Relaxed surfaces of NbGa2Rh3 (P21/m)

Miller indices refer to the conventional cell with roughly a = 4.5 Å, b = 5.8 Å, c = 13.5 Å, beta = 100.5°. A slab's termination, or an adsorbate's site, needn't be the most stable one. Unless it was free, the lattice is the bulk crystal's, which may come from another functional.

A (001) slab (8 Ga, 4 Nb and 12 Rh atoms), relaxed in RPBE:
24
Lattice="4.581 0 0 0 5.8335 0 0 0 26.115" pbc="T T F"
Ga 1.746 4.375 7.2
Ga 1.732 1.458 7.36
Rh 4.036 2.969 7.544
Rh 4.036 5.781 7.544
Nb 3.915 1.458 9.568
Rh 1.629 2.936 9.66
Ga 3.889 4.375 9.695
Rh 1.629 5.814 9.66
Ga 1.19 1.458 11.859
Rh 3.478 2.92 11.937
Nb 1.197 4.375 11.917
Rh 3.478 5.83 11.937
Rh 0.631 0.004 14.178
Nb 2.912 1.458 14.198
Rh 0.631 2.913 14.178
Ga 2.918 4.375 14.256
Ga 0.219 1.458 16.42
Rh 2.48 0.019 16.455
Rh 2.48 2.897 16.455
Nb 0.194 4.375 16.547
Rh 0.073 0.052 18.571
Rh 0.073 2.865 18.571
Ga 2.377 4.375 18.755
Ga 2.363 1.458 18.915

A (001) slab with H added as an adsorbate (16 Ga, 1 H, 8 Nb and 24 Rh atoms), relaxed in RPBE with the first 32 atoms held:
49
Lattice="4.581 5.8335 0 -4.581 5.8335 0 0 0 26.115" pbc="T T F"
Ga -2.835 4.375 5.95
Ga 1.746 4.375 5.95
Ga -2.849 7.292 6.11
Ga 1.732 7.292 6.11
Rh -0.545 2.969 6.294
Rh -0.545 5.781 6.294
Rh 4.036 5.781 6.294
Rh -0.545 8.802 6.294
Nb -0.666 1.458 8.318
Nb -0.666 7.292 8.318
Rh 1.629 2.936 8.41
Ga -0.692 4.375 8.445
Rh -2.952 5.814 8.41
Rh 1.629 5.814 8.41
Rh 1.629 8.77 8.41
Ga -0.692 10.209 8.445
Ga -3.391 7.292 10.609
Ga 1.19 7.292 10.609
Rh -1.103 2.92 10.687
Nb -3.385 4.375 10.667
Nb 1.197 4.375 10.667
Rh -1.103 5.83 10.687
Rh 3.478 5.83 10.687
Rh -1.103 8.754 10.687
Rh 0.631 2.913 12.928
Rh -3.95 5.837 12.928
Rh 0.631 5.837 12.928
Nb -1.669 7.292 12.948
Nb 2.912 7.292 12.948
Rh 0.631 8.746 12.928
Ga -1.663 4.375 13.006
Ga 2.918 4.375 13.006
Ga 0.198 1.449 15.193
Rh -2.127 2.898 15.202
Rh -2.128 5.852 15.201
Rh 2.465 5.851 15.203
Ga 0.197 7.303 15.192
Rh -2.115 8.732 15.205
Nb 0.175 4.376 15.287
Nb 0.171 10.209 15.297
Rh 0.05 2.859 17.338
Rh 0.04 5.898 17.338
Rh -4.563 5.809 17.419
Rh 0.045 8.782 17.419
Ga -2.137 4.375 17.463
Ga 2.27 4.378 17.489
Ga -2.251 7.294 17.69
Ga 2.328 7.292 17.691
H 0.174 10.213 18.497

A (001) slab with H added as an adsorbate (16 Ga, 1 H, 8 Nb and 24 Rh atoms), relaxed in RPBE with the first 32 atoms held:
49
Lattice="4.581 5.8335 0 -4.581 5.8335 0 0 0 26.115" pbc="T T F"
Ga -2.835 4.375 5.95
Ga 1.746 4.375 5.95
Ga -2.849 7.292 6.11
Ga 1.732 7.292 6.11
Rh -0.545 2.969 6.294
Rh -0.545 5.781 6.294
Rh 4.036 5.781 6.294
Rh -0.545 8.802 6.294
Nb -0.666 1.458 8.318
Nb -0.666 7.292 8.318
Rh 1.629 2.936 8.41
Ga -0.692 4.375 8.445
Rh -2.952 5.814 8.41
Rh 1.629 5.814 8.41
Rh 1.629 8.77 8.41
Ga -0.692 10.209 8.445
Ga -3.391 7.292 10.609
Ga 1.19 7.292 10.609
Rh -1.103 2.92 10.687
Nb -3.385 4.375 10.667
Nb 1.197 4.375 10.667
Rh -1.103 5.83 10.687
Rh 3.478 5.83 10.687
Rh -1.103 8.754 10.687
Rh 0.631 2.913 12.928
Rh -3.95 5.837 12.928
Rh 0.631 5.837 12.928
Nb -1.669 7.292 12.948
Nb 2.912 7.292 12.948
Rh 0.631 8.746 12.928
Ga -1.663 4.375 13.006
Ga 2.918 4.375 13.006
Ga 0.212 1.457 15.17
Rh -2.116 2.899 15.206
Rh -2.086 5.852 15.199
Rh 2.447 5.85 15.207
Ga 0.202 7.294 15.199
Rh -2.106 8.729 15.212
Nb 0.184 4.367 15.283
Nb 0.184 10.212 15.303
Rh -0.014 0.091 17.325
Rh 0.069 2.925 17.327
Rh -0.078 5.92 17.421
Rh 0.061 8.782 17.358
Ga -2.271 4.419 17.53
Ga 2.348 4.394 17.49
Ga 2.309 7.312 17.599
Ga -2.283 7.293 17.689
H 0.393 5.744 18.946

A (001) slab with H added as an adsorbate (16 Ga, 1 H, 8 Nb and 24 Rh atoms), relaxed in RPBE with the first 32 atoms held:
49
Lattice="4.581 5.8335 0 -4.581 5.8335 0 0 0 26.115" pbc="T T F"
Ga -2.835 4.375 5.95
Ga 1.746 4.375 5.95
Ga -2.849 7.292 6.11
Ga 1.732 7.292 6.11
Rh -0.545 2.969 6.294
Rh -0.545 5.781 6.294
Rh 4.036 5.781 6.294
Rh -0.545 8.802 6.294
Nb -0.666 1.458 8.318
Nb -0.666 7.292 8.318
Rh 1.629 2.936 8.41
Ga -0.692 4.375 8.445
Rh -2.952 5.814 8.41
Rh 1.629 5.814 8.41
Rh 1.629 8.77 8.41
Ga -0.692 10.209 8.445
Ga -3.391 7.292 10.609
Ga 1.19 7.292 10.609
Rh -1.103 2.92 10.687
Nb -3.385 4.375 10.667
Nb 1.197 4.375 10.667
Rh -1.103 5.83 10.687
Rh 3.478 5.83 10.687
Rh -1.103 8.754 10.687
Rh 0.631 2.913 12.928
Rh -3.95 5.837 12.928
Rh 0.631 5.837 12.928
Nb -1.669 7.292 12.948
Nb 2.912 7.292 12.948
Rh 0.631 8.746 12.928
Ga -1.663 4.375 13.006
Ga 2.918 4.375 13.006
Ga 0.219 1.458 15.164
Rh -2.115 2.896 15.218
Rh -2.103 5.851 15.215
Rh 2.466 5.854 15.218
Ga 0.209 7.292 15.193
Rh -2.103 8.733 15.215
Nb 0.192 4.376 15.279
Nb 0.192 10.208 15.279
Rh 0.113 2.893 17.326
Rh -4.468 5.857 17.326
Rh 0.008 5.894 17.368
Rh 0.008 8.69 17.368
Ga -2.209 4.375 17.515
Ga 2.372 4.375 17.515
Ga -2.253 7.292 17.646
Ga 2.521 7.292 17.574
H 0.756 7.292 18.35
